Relaxed structures from a DFT study of an O vacancy near the interface of Al2O3 on 4H-SiC(0001)

They can include metastable forms and reference structures, such as a clean host or a free molecule. Learned potentials proposed many of the starting structures, and made any amorphous part.

A periodic cell (Al50C75H4O80Si75, charge -1, net moment 1 μB), relaxed in r2SCAN:
284
Lattice="11.0974 0 0 -0.4268 11.0892 0 0.2194 0.2714 24.2736" pbc="T T T"
C 8.167 0.794 0.125
C 0.058 0.115 0.234
C 10.332 3.107 0.234
C 7.305 3.741 0.238
C 4.271 4.454 0.165
C 6.487 6.67 0.183
C 0.462 8.229 0.155
C 5.599 9.623 0.228
C 5.172 1.515 0.303
C 3.471 7.545 0.311
C 8.688 8.918 0.257
C 2.201 2.347 0.353
C 1.297 5.278 0.408
C 9.466 5.986 0.426
C 2.626 10.402 0.503
Si 6.489 0.266 0.812
Si 0.442 1.782 0.81
Si 8.615 2.52 0.788
Si 5.593 3.269 0.836
Si 4.751 6.198 0.76
Si 6.911 8.413 0.799
Si 0.837 9.975 0.804
Si 9.082 10.713 0.79
Si 3.478 1.053 0.934
Si 7.732 5.457 0.885
Si 1.723 7.053 0.863
Si 2.628 4.058 0.996
Si 9.933 7.713 0.964
Si 3.953 9.21 0.997
Si 10.711 4.75 1.072
C 6.469 0.308 2.736
C 8.606 2.527 2.727
C 5.601 3.277 2.749
C 4.747 6.234 2.709
C 6.918 8.436 2.726
C 9.017 10.67 2.741
C 3.475 1.078 2.815
C 0.497 1.822 2.762
C 2.621 4.04 2.846
C 7.736 5.482 2.782
C 1.768 6.995 2.776
C 9.899 7.717 2.829
C 0.913 9.93 2.77
C 10.723 4.758 2.899
C 3.921 9.204 2.855
Si 1.752 0.569 3.394
Si 9.883 1.302 3.373
Si 6.897 2.037 3.36
Si 3.911 2.797 3.428
Si 9.001 4.242 3.426
Si 6.024 5.002 3.383
Si 3.054 5.773 3.409
Si 8.177 7.212 3.401
Si 5.206 7.949 3.385
Si 2.189 8.718 3.418
Si 10.304 9.461 3.402
Si 7.328 10.172 3.369
Si 4.345 10.931 3.422
Si 0.912 3.511 3.452
Si 0.074 6.497 3.456
C 1.766 0.568 5.303
C 9.876 1.311 5.293
C 6.888 2.043 5.278
C 3.907 2.792 5.32
C 0.919 3.523 5.338
C 9.012 4.257 5.321
C 6.029 5.007 5.291
C 3.053 5.757 5.312
C 0.069 6.488 5.34
C 8.171 7.22 5.304
C 5.192 7.953 5.295
C 2.195 8.701 5.321
C 10.303 9.449 5.306
C 7.314 10.172 5.285
C 4.332 10.926 5.314
Si 6.467 0.317 5.914
Si 3.471 1.062 5.924
Si 0.486 1.793 5.928
Si 8.588 2.532 5.922
Si 5.619 3.282 5.918
Si 2.626 4.026 5.936
Si 10.728 4.756 5.941
Si 7.737 5.497 5.926
Si 4.76 6.239 5.932
Si 1.774 6.981 5.949
Si 9.877 7.724 5.93
Si 6.892 8.453 5.925
Si 3.908 9.192 5.925
Si 0.913 9.933 5.928
Si 9.019 10.675 5.914
C 6.458 0.315 7.807
C 3.472 1.063 7.813
C 0.489 1.792 7.821
C 8.582 2.535 7.82
C 5.621 3.287 7.814
C 2.625 4.021 7.83
C 10.726 4.754 7.832
C 7.745 5.503 7.818
C 4.758 6.239 7.827
C 1.77 6.968 7.841
C 9.875 7.723 7.816
C 6.884 8.454 7.822
C 3.903 9.193 7.829
C 0.917 9.923 7.822
C 9.018 10.674 7.81
Si 8.154 0.805 8.44
Si 5.186 1.557 8.425
Si 2.198 2.293 8.444
Si 10.295 3.019 8.435
Si 4.337 4.512 8.447
Si 8.589 8.949 8.449
Si 10.732 11.15 8.44
Si 7.322 3.792 8.462
Si 1.337 5.242 8.465
Si 9.449 6.004 8.455
Si 6.469 6.727 8.465
Si 3.477 7.469 8.464
Si 0.483 8.198 8.459
Si 5.609 9.683 8.468
Si 2.619 10.43 8.452
C 8.134 0.797 10.341
C 5.182 1.569 10.3
C 10.282 3.004 10.319
C 4.336 4.506 10.348
C 9.463 6.017 10.336
C 8.582 8.952 10.333
C 10.735 11.135 10.332
C 2.202 2.298 10.358
C 7.331 3.809 10.391
C 1.331 5.223 10.378
C 6.471 6.722 10.356
C 3.465 7.466 10.37
C 0.488 8.185 10.36
C 5.598 9.683 10.388
C 2.617 10.44 10.358
Si 3.489 1.08 10.95
Si 0.481 1.781 10.911
Si 8.573 2.514 10.899
Si 5.625 3.281 10.933
Si 2.629 4.019 10.948
Si 9.008 10.668 10.921
Si 6.42 0.328 10.983
Si 10.692 4.738 10.96
Si 7.789 5.559 11.05
Si 4.769 6.238 10.96
Si 1.756 6.94 10.972
Si 9.864 7.739 10.981
Si 6.882 8.441 11.014
Si 3.888 9.193 10.972
Si 0.918 9.904 10.965
H 0.501 1.744 12.39
O 10.564 4.645 12.545
H 4.734 6.203 12.453
O 6.217 0.447 12.629
O 3.616 1.171 12.625
O 8.472 2.424 12.567
O 5.606 3.186 12.612
O 2.777 4.024 12.632
O 1.829 6.893 12.637
O 9.75 7.906 12.64
O 6.914 8.307 12.615
O 3.774 9.302 12.626
O 0.915 9.719 12.614
O 9.081 10.732 12.562
O 7.987 5.723 12.685
Al 4.009 2.89 13.549
Al 4.273 10.897 13.523
Al 8.088 7.422 13.588
Al 6.906 2.273 13.697
Al 9.342 4.079 13.68
Al 2.057 8.515 13.66
Al 10.132 9.429 13.722
Al 9.565 1.041 13.778
Al 2.558 5.418 13.929
O 10.316 2.612 14.209
O 10.447 11.102 14.466
O 7.962 1.004 14.619
O 5.044 1.828 14.618
O 7.702 3.728 14.555
O 2.747 10.147 14.622
O 3.922 4.355 14.739
O 2.907 7.084 14.707
O 8.681 8.872 14.658
O 0.508 8.822 14.79
O 1.995 1.622 14.941
O 1.256 4.543 14.946
Al 1.074 10.981 14.881
Al 0.708 2.787 15.108
O 9.716 5.226 15.061
O 5.227 10.378 15.102
O 7.559 6.804 15.266
Al 7.836 5.097 15.698
Al 6.693 11.158 15.807
Al 0.118 5.514 15.923
Al 3.895 9.576 16.04
Al 4.686 1.384 16.279
Al 8.098 8.352 16.273
Al 4.416 4.389 16.43
Al 2.889 7.168 16.466
O 1.01 6.882 16.578
Al 0.412 8.609 16.618
O 10.996 2.399 16.729
O 6.2 4.333 16.705
O 0.59 10.637 16.676
O 4.571 7.993 16.763
O 6.353 1.357 16.862
O 2.347 8.874 16.871
O 7.45 10.051 16.948
O 3.546 11.055 17.025
O 9.717 8.42 17.116
O 4.039 2.782 17.189
O 3.237 5.536 17.241
O 8.72 4.995 17.298
Al 0.374 0.963 17.583
Al 6.836 2.895 17.639
O 0.249 4.756 17.57
Al 9.938 3.617 17.721
O 7.203 7.487 17.808
Al 2.022 10.454 17.841
O 8.519 2.501 17.916
O 1.973 1.098 18.321
Al 1.797 5.232 18.333
Al 5.401 7.772 18.349
Al 8.42 6.327 18.397
O 0.586 8.898 18.607
Al 3.27 2.198 18.677
Al 7.166 10.278 18.738
Al 9.952 8.691 18.911
O 5.583 9.539 18.936
O 10.472 0.459 18.966
O 2.242 3.624 19.14
O 6.167 3.334 19.316
O 10.32 3.024 19.393
O 5.476 6.205 19.449
O 9.739 7.006 19.355
O 2.594 10.019 19.439
O 7.43 0.795 19.532
O 4.563 1.135 19.54
Al 9.073 1.625 19.457
O 3.749 7.862 19.524
O 1.613 6.427 19.633
Al 1.976 8.279 19.648
O 8.431 9.392 19.611
O 8.125 5.303 19.805
Al 4.251 10.395 19.756
Al 6.481 4.924 20.012
Al 0.795 3.156 20.093
Al 5.833 2.032 20.496
Al 11.064 0.309 20.768
Al 4.407 6.841 20.77
O 1.216 1.65 20.9
Al 9.356 6.172 20.941
O 10.455 9.644 21.085
O 9.535 1.105 21.24
O 0.652 4.414 21.233
O 4.29 2.706 21.48
Al 1.442 6.076 21.461
O 1.754 8.347 21.484
Al 8.555 9.166 21.457
O 4.397 10.144 21.498
O 3.37 5.626 21.584
O 8.191 7.367 21.61
O 10.846 6.853 21.743
O 5.623 7.743 21.73
O 7.127 2.268 21.808
O 6.427 5.03 21.82
Al 2.728 1.629 21.924
O 7.181 10.235 21.964
O 9.208 4.647 22.065
Al 2.84 9.558 22.312
O 2.088 11.082 22.279
Al 8.198 0.836 22.407
Al 6.813 6.725 22.511
Al 0.02 8.51 22.471
Al 7.644 3.877 22.572
Al 3.87 4.177 22.59
Al 5.613 9.41 22.561
Al 10.848 4.307 22.783
O 2.546 2.908 23.142
O 9.348 9.087 23.112
O 1.222 5.398 23.25
O 3.747 8.336 23.21
H 5.356 1.776 23.482
H 9.736 6.313 23.613

A periodic cell (Al50C75H4O80Si75, charge +2), relaxed in r2SCAN:
284
Lattice="11.0974 0 0 -0.4268 11.0892 0 0.2194 0.2714 24.2736" pbc="T T T"
C 8.157 0.796 0.119
C 10.304 3.09 0.227
C 7.293 3.738 0.214
C 4.263 4.431 0.166
C 6.473 6.651 0.213
C 0.418 8.199 0.188
C 5.574 9.625 0.172
C 5.154 1.512 0.299
C 3.42 7.506 0.26
C 8.666 8.911 0.252
C 2.555 10.475 0.26
C 2.196 2.338 0.358
C 1.277 5.245 0.394
C 9.443 5.976 0.42
C 0.03 0.102 0.531
Si 6.46 0.262 0.8
Si 8.585 2.523 0.796
Si 5.587 3.265 0.84
Si 4.727 6.183 0.759
Si 6.875 8.393 0.785
Si 8.96 10.68 0.844
Si 0.441 1.869 0.861
Si 7.713 5.444 0.9
Si 1.695 7.018 0.87
Si 3.909 9.201 0.881
Si 0.858 9.882 0.862
Si 3.471 1.07 0.963
Si 2.625 4.058 0.999
Si 9.899 7.695 0.984
Si 10.691 4.75 1.066
C 6.452 0.296 2.716
C 8.585 2.521 2.722
C 5.587 3.266 2.744
C 4.724 6.222 2.697
C 6.894 8.434 2.704
C 3.456 1.056 2.809
C 0.477 1.801 2.784
C 2.607 4.023 2.842
C 7.719 5.468 2.784
C 1.741 6.969 2.772
C 9.868 7.704 2.835
C 3.876 9.204 2.758
C 0.898 9.92 2.788
C 9.009 10.668 2.767
C 10.703 4.744 2.889
Si 1.746 0.556 3.416
Si 9.851 1.307 3.394
Si 6.877 2.028 3.363
Si 3.902 2.786 3.431
Si 8.981 4.235 3.435
Si 6.006 4.993 3.385
Si 3.039 5.758 3.413
Si 8.147 7.199 3.406
Si 5.172 7.944 3.35
Si 2.182 8.685 3.41
Si 10.284 9.434 3.421
Si 7.287 10.154 3.372
Si 4.329 10.908 3.404
Si 0.904 3.525 3.459
Si 0.051 6.481 3.464
C 1.753 0.555 5.304
C 9.863 1.302 5.293
C 6.875 2.031 5.27
C 3.895 2.776 5.312
C 0.905 3.508 5.332
C 8.998 4.246 5.317
C 6.012 4.997 5.283
C 3.037 5.742 5.305
C 0.051 6.473 5.336
C 8.152 7.21 5.297
C 5.17 7.95 5.262
C 2.182 8.689 5.306
C 10.292 9.437 5.307
C 7.304 10.161 5.271
C 4.319 10.907 5.291
Si 6.451 0.309 5.91
Si 3.465 1.049 5.926
Si 0.473 1.784 5.938
Si 8.57 2.526 5.927
Si 5.607 3.272 5.919
Si 2.618 4.013 5.939
Si 10.709 4.745 5.946
Si 7.72 5.487 5.927
Si 4.745 6.231 5.924
Si 1.759 6.965 5.949
Si 9.859 7.708 5.934
Si 6.872 8.439 5.918
Si 3.895 9.181 5.922
Si 0.904 9.917 5.934
Si 9.005 10.665 5.919
C 6.449 0.3 7.794
C 3.466 1.048 7.806
C 0.483 1.779 7.818
C 8.575 2.522 7.813
C 5.614 3.274 7.806
C 2.618 4.007 7.823
C 10.72 4.739 7.825
C 7.737 5.492 7.809
C 4.751 6.23 7.813
C 1.762 6.955 7.832
C 9.866 7.711 7.809
C 6.873 8.442 7.807
C 3.893 9.18 7.817
C 0.911 9.909 7.817
C 9.009 10.663 7.803
Si 8.142 0.795 8.44
Si 5.178 1.546 8.425
Si 2.194 2.281 8.449
Si 10.286 3.008 8.44
Si 4.33 4.503 8.444
Si 8.578 8.937 8.445
Si 10.725 11.139 8.44
Si 7.314 3.784 8.461
Si 1.332 5.23 8.465
Si 9.44 5.994 8.453
Si 6.459 6.716 8.463
Si 3.467 7.457 8.462
Si 0.476 8.185 8.46
Si 5.598 9.669 8.464
Si 2.613 10.418 8.455
C 8.128 0.786 10.334
C 5.182 1.557 10.295
C 10.28 2.991 10.319
C 4.334 4.494 10.338
C 9.462 6.006 10.324
C 6.469 6.71 10.348
C 8.578 8.942 10.323
C 10.733 11.123 10.322
C 2.203 2.284 10.358
C 7.33 3.801 10.377
C 1.333 5.211 10.37
C 3.462 7.45 10.359
C 0.489 8.172 10.355
C 5.592 9.665 10.373
C 2.616 10.429 10.357
Si 0.482 1.767 10.911
Si 8.568 2.504 10.902
Si 5.63 3.271 10.925
Si 9.006 10.658 10.915
Si 6.416 0.306 10.982
Si 3.494 1.069 10.961
Si 2.631 4.006 10.951
Si 10.696 4.728 10.954
Si 7.791 5.546 11.046
Si 4.769 6.223 10.958
Si 1.758 6.925 10.974
Si 9.865 7.727 10.973
Si 6.88 8.429 11.009
Si 3.885 9.172 10.965
Si 0.916 9.893 10.961
H 0.507 1.722 12.388
H 4.734 6.194 12.45
O 10.582 4.657 12.537
O 6.205 0.389 12.619
O 3.634 1.161 12.637
O 8.461 2.431 12.565
O 5.622 3.193 12.598
O 2.785 4.018 12.631
O 1.842 6.88 12.639
O 9.756 7.903 12.628
O 6.916 8.299 12.608
O 3.765 9.27 12.618
O 0.907 9.711 12.61
O 9.087 10.734 12.551
O 8.001 5.715 12.677
Al 4.035 2.909 13.548
Al 4.272 10.851 13.494
Al 8.11 7.428 13.566
Al 6.913 2.32 13.728
Al 9.364 4.092 13.673
Al 2.055 8.503 13.664
Al 10.156 9.442 13.697
Al 9.571 1.048 13.763
Al 2.568 5.428 13.923
O 10.332 2.619 14.175
O 10.462 11.115 14.449
O 7.971 1.02 14.614
O 5.12 1.906 14.625
O 7.731 3.749 14.575
O 8.701 8.899 14.632
O 2.75 10.141 14.614
O 3.943 4.388 14.728
O 2.907 7.095 14.725
O 0.51 8.82 14.785
O 2.015 1.634 14.938
Al 1.087 10.999 14.856
O 1.278 4.548 14.955
Al 0.722 2.797 15.074
O 9.755 5.233 15.061
O 5.206 10.413 15.12
O 7.608 6.818 15.255
Al 7.91 5.119 15.698
Al 6.701 11.171 15.788
Al 0.149 5.504 15.95
Al 3.872 9.594 16.045
Al 8.151 8.364 16.228
Al 4.732 1.393 16.252
Al 4.437 4.409 16.414
Al 2.859 7.163 16.481
O 0.996 6.898 16.602
Al 0.405 8.621 16.605
O 10.972 2.401 16.69
O 6.224 4.39 16.745
O 0.594 10.655 16.658
O 4.554 7.993 16.831
O 6.392 1.377 16.887
O 2.341 8.886 16.878
O 7.414 10.034 16.935
O 3.532 11.095 17.02
O 9.724 8.441 17.131
O 4.063 2.792 17.152
O 8.816 4.989 17.304
O 3.252 5.54 17.271
Al 0.35 0.971 17.545
O 0.326 4.737 17.615
Al 6.843 2.945 17.66
Al 10.018 3.599 17.749
O 7.289 7.434 17.752
Al 2.005 10.474 17.816
O 8.525 2.576 18.03
Al 5.614 7.756 18.229
O 1.925 1.134 18.354
Al 1.858 5.198 18.401
Al 8.527 6.329 18.374
Al 3.315 2.173 18.62
O 0.561 8.967 18.641
Al 7.118 10.294 18.706
O 10.42 0.371 18.903
Al 9.917 8.752 18.935
O 5.555 9.462 18.933
O 2.346 3.584 19.223
O 6.13 3.417 19.342
O 10.5 2.866 19.369
O 9.795 7.034 19.372
O 2.629 10.05 19.383
O 4.602 1.157 19.49
Al 9.092 1.621 19.461
O 5.335 6.432 19.525
O 7.406 0.804 19.558
O 8.298 9.327 19.567
O 1.708 6.453 19.694
Al 4.279 10.424 19.704
O 8.058 5.414 19.8
Al 1.818 8.389 19.809
Al 6.393 5.062 19.972
Al 0.957 2.925 20.144
Al 5.904 2.018 20.456
O 3.465 8.194 20.528
Al 10.616 11.297 20.639
Al 9.395 6.2 20.935
O 1.392 1.346 21.03
O 10.254 9.597 20.97
Al 4.42 6.911 21.071
O 9.624 1.132 21.234
O 0.7 4.222 21.249
Al 1.499 5.848 21.449
Al 8.527 9.175 21.407
O 1.398 8.946 21.513
O 4.496 10.359 21.479
O 4.38 2.563 21.578
O 3.408 5.501 21.612
O 10.968 6.809 21.729
O 8.28 7.384 21.683
O 7.2 2.317 21.78
O 6.401 5.124 21.807
O 5.742 7.886 21.843
O 7.267 10.342 21.938
O 9.224 4.661 22.028
Al 3.017 9.335 22.034
Al 2.934 1.45 22.08
Al 8.263 0.917 22.386
Al 7.628 3.937 22.529
Al -0.024 8.496 22.492
Al 5.751 9.594 22.487
Al 3.918 4.078 22.608
Al 6.879 6.778 22.562
Al 10.833 4.249 22.762
O 2.604 10.965 22.997
O 3.536 8.041 23.099
O 9.368 9.186 23.113
O 2.565 2.82 23.152
O 1.221 5.301 23.246
H 5.349 1.774 23.478
H 9.716 6.299 23.606

A periodic cell (Al50C75H4O80Si75, charge +1, net moment 1 μB), relaxed in r2SCAN:
284
Lattice="11.0974 0 0 -0.4268 11.0892 0 0.2194 0.2714 24.2736" pbc="T T T"
C 8.092 0.804 0.109
C 11.062 0.165 0.216
C 10.275 3.125 0.213
C 7.232 3.734 0.213
C 4.218 4.438 0.151
C 6.438 6.673 0.2
C 8.597 8.931 0.223
C 3.404 7.58 0.284
C 5.447 9.652 0.272
C 5.035 1.457 0.354
C 2.151 2.331 0.399
C 1.257 5.288 0.39
C 9.415 5.995 0.393
Si 6.408 0.267 0.843
Si 0.404 1.87 0.85
Si 8.557 2.538 0.779
Si 4.7 6.205 0.754
Si 1.666 7.085 0.81
Si 6.817 8.422 0.807
Si 8.958 10.709 0.787
Si 5.521 3.252 0.853
Si 7.686 5.458 0.886
Si 9.886 7.742 0.906
Si 2.593 4.072 1.004
Si 3.356 1.032 1.127
Si 10.674 4.774 1.054
Si 3.805 9.215 1.123
C 2.168 10.329 1.168
C 8.608 2.551 2.713
C 4.753 6.253 2.702
C 1.78 7.04 2.74
C 6.941 8.459 2.716
C 1.23 10.055 2.661
C 9.067 10.703 2.696
C 6.492 0.328 2.75
C 0.512 1.834 2.764
C 5.615 3.308 2.755
C 2.628 4.066 2.85
C 7.752 5.511 2.772
C 9.947 7.76 2.763
C 3.534 1.158 2.938
C 10.729 4.785 2.877
C 3.99 9.198 2.934
Si 10.429 9.511 3.263
Si 9.893 1.338 3.373
Si 6.908 2.064 3.372
Si 9.01 4.269 3.423
Si 6.041 5.031 3.384
Si 3.061 5.804 3.404
Si 0.1 6.527 3.43
Si 8.215 7.249 3.379
Si 5.253 7.951 3.416
Si 7.359 10.186 3.367
Si 1.826 0.644 3.464
Si 3.946 2.863 3.481
Si 0.923 3.55 3.454
Si 2.275 8.725 3.467
Si 4.386 10.952 3.483
C 10.381 9.489 5.21
C 1.793 0.604 5.336
C 9.899 1.339 5.277
C 6.909 2.068 5.281
C 0.939 3.546 5.331
C 9.034 4.28 5.309
C 6.055 5.034 5.287
C 3.073 5.787 5.305
C 0.099 6.51 5.312
C 8.213 7.25 5.277
C 5.233 7.965 5.311
C 2.228 8.72 5.341
C 7.356 10.193 5.27
C 3.936 2.837 5.353
C 4.366 10.945 5.35
Si 6.505 0.34 5.926
Si 0.505 1.824 5.942
Si 8.61 2.558 5.921
Si 5.649 3.313 5.936
Si 2.647 4.059 5.949
Si 10.748 4.782 5.934
Si 7.766 5.527 5.917
Si 4.785 6.258 5.94
Si 9.923 7.76 5.89
Si 6.931 8.472 5.925
Si 3.947 9.207 5.949
Si 0.954 9.96 5.934
Si 9.069 10.695 5.881
Si 3.508 1.098 5.951
Si 1.797 7 5.957
C 6.491 0.332 7.808
C 3.501 1.084 7.826
C 0.511 1.816 7.822
C 8.609 2.555 7.812
C 5.65 3.309 7.821
C 2.645 4.045 7.833
C 10.75 4.777 7.819
C 7.771 5.527 7.803
C 4.78 6.256 7.828
C 1.793 6.987 7.842
C 9.908 7.753 7.783
C 6.915 8.474 7.814
C 3.931 9.209 7.84
C 0.944 9.944 7.818
C 9.056 10.69 7.781
Si 8.187 0.821 8.429
Si 5.216 1.576 8.431
Si 2.222 2.315 8.449
Si 10.318 3.042 8.433
Si 9.476 6.03 8.436
Si 8.621 8.968 8.433
Si -0.337 11.17 8.437
Si 7.351 3.814 8.458
Si 4.36 4.532 8.453
Si 1.358 5.263 8.467
Si 6.494 6.745 8.458
Si 3.501 7.485 8.472
Si 0.509 8.22 8.455
Si 5.639 9.701 8.471
Si 2.646 10.448 8.459
C 8.159 0.809 10.329
C 5.206 1.582 10.303
C 10.303 3.02 10.313
C 4.356 4.521 10.35
C 9.485 6.034 10.318
C 6.493 6.735 10.344
C 8.607 8.966 10.316
C 10.757 11.151 10.327
C 2.223 2.314 10.356
C 7.354 3.823 10.381
C 1.351 5.239 10.375
C 3.486 7.48 10.375
C 0.509 8.201 10.357
C 5.621 9.698 10.387
C 2.636 10.454 10.363
Si 3.508 1.094 10.948
Si 0.502 1.797 10.908
Si 8.595 2.526 10.887
Si 5.648 3.296 10.927
Si 2.648 4.033 10.942
Si 9.03 10.679 10.907
Si 6.444 0.341 10.98
Si 10.712 4.754 10.951
Si 7.81 5.569 11.031
Si 4.794 6.253 10.962
Si 1.776 6.954 10.97
Si 9.885 7.751 10.966
Si 6.905 8.453 11.001
Si 3.91 9.208 10.975
Si 0.935 9.919 10.969
H 0.526 1.753 12.387
O 10.58 4.651 12.535
H 4.766 6.217 12.455
O 9.093 10.732 12.549
O 6.238 0.464 12.633
O 3.626 1.179 12.627
O 8.479 2.428 12.556
O 5.626 3.195 12.607
O 2.789 4.028 12.627
O 1.838 6.899 12.637
O 9.76 7.906 12.626
O 6.93 8.31 12.6
O 3.794 9.324 12.628
O 0.918 9.73 12.624
O 8.004 5.714 12.669
Al 4.038 2.903 13.528
Al 4.278 10.908 13.513
Al 9.347 4.057 13.643
Al 8.101 7.407 13.553
Al 6.91 2.255 13.677
Al 2.042 8.498 13.666
Al 10.119 9.428 13.698
Al 9.56 1.028 13.772
Al 2.549 5.4 13.925
O 10.321 2.595 14.179
O 7.7 3.706 14.548
O 10.417 11.083 14.485
O 7.96 0.99 14.622
O 5.041 1.817 14.609
O 8.671 8.871 14.631
O 2.723 10.091 14.647
O 3.923 4.348 14.732
O 2.885 7.064 14.726
O 0.489 8.816 14.793
Al 1.043 10.921 14.875
O 1.969 1.555 14.992
O 1.258 4.499 14.954
O 9.717 5.208 15.028
Al 0.7 2.743 15.095
O 5.182 10.383 15.127
O 7.57 6.787 15.239
Al 7.879 5.079 15.653
Al 6.671 11.149 15.795
Al 0.106 5.46 15.92
Al 3.847 9.545 16.049
Al 8.098 8.331 16.215
Al 4.664 1.334 16.254
Al 4.397 4.354 16.419
Al 2.82 7.116 16.477
O 0.954 6.856 16.563
Al 0.354 8.575 16.619
O 10.915 2.348 16.7
O 6.173 4.341 16.745
O 0.543 10.574 16.688
O 4.527 7.943 16.8
O 6.33 1.336 16.872
O 7.368 10.001 16.943
O 2.32 8.825 16.953
O 3.499 11.023 17.05
O 9.662 8.387 17.116
O 4.011 2.739 17.159
O 8.764 4.939 17.26
O 3.206 5.488 17.253
Al 0.299 0.913 17.541
O 0.263 4.688 17.58
Al 6.773 2.89 17.654
Al 9.945 3.552 17.733
O 7.239 7.412 17.738
Al 1.962 10.442 17.843
O 8.455 2.525 18.005
Al 5.565 7.721 18.209
O 1.882 1.09 18.315
Al 8.443 6.261 18.331
Al 1.806 5.114 18.356
Al 3.257 2.121 18.635
O 0.482 8.835 18.617
Al 7.052 10.261 18.716
O 10.367 0.359 18.909
Al 9.844 8.662 18.92
O 5.492 9.422 18.936
O 2.261 3.531 19.193
O 6.029 3.334 19.328
O 10.376 2.882 19.391
O 5.293 6.348 19.449
O 9.69 6.955 19.352
O 7.335 0.764 19.542
O 4.52 1.051 19.482
Al 9.007 1.585 19.459
O 2.427 10.05 19.5
O 1.672 6.37 19.619
O 8.273 9.327 19.588
O 7.965 5.315 19.735
Al 1.788 8.232 19.688
Al 4.155 10.292 19.753
Al 6.31 4.969 19.953
Al 0.844 2.958 20.139
O 3.511 8.198 20.325
Al 5.776 1.946 20.459
Al 10.517 11.267 20.652
Al 9.23 6.087 20.89
Al 4.382 6.862 20.94
O 1.23 1.386 20.97
O 10.291 9.526 20.999
O 9.477 1.021 21.224
O 0.675 4.247 21.254
Al 1.424 5.933 21.437
Al 8.4 9.141 21.424
O 4.223 2.516 21.517
O 1.422 8.275 21.484
O 4.295 10.349 21.543
O 3.358 5.533 21.598
O 8.16 7.328 21.618
O 10.748 6.61 21.727
O 7.055 2.243 21.789
O 6.328 5.061 21.779
O 5.628 7.801 21.812
Al 2.825 9.278 21.939
Al 2.732 1.378 22.028
O 9.108 4.559 21.989
O 7.066 10.239 21.98
Al 8.109 0.827 22.389
Al 10.93 8.314 22.385
Al 7.531 3.859 22.532
Al 6.784 6.729 22.546
Al 3.814 4.05 22.593
Al 5.484 9.478 22.61
Al 10.763 4.336 22.741
O 1.95 10.765 22.691
O 9.248 9.124 23.072
O 2.551 2.723 23.191
O 1.222 5.337 23.234
O 3.677 8.387 23.18
H 5.209 1.704 23.532
H 9.666 6.283 23.576
Si 1.098 10.293 24.226
C 0.594 8.492 24.265
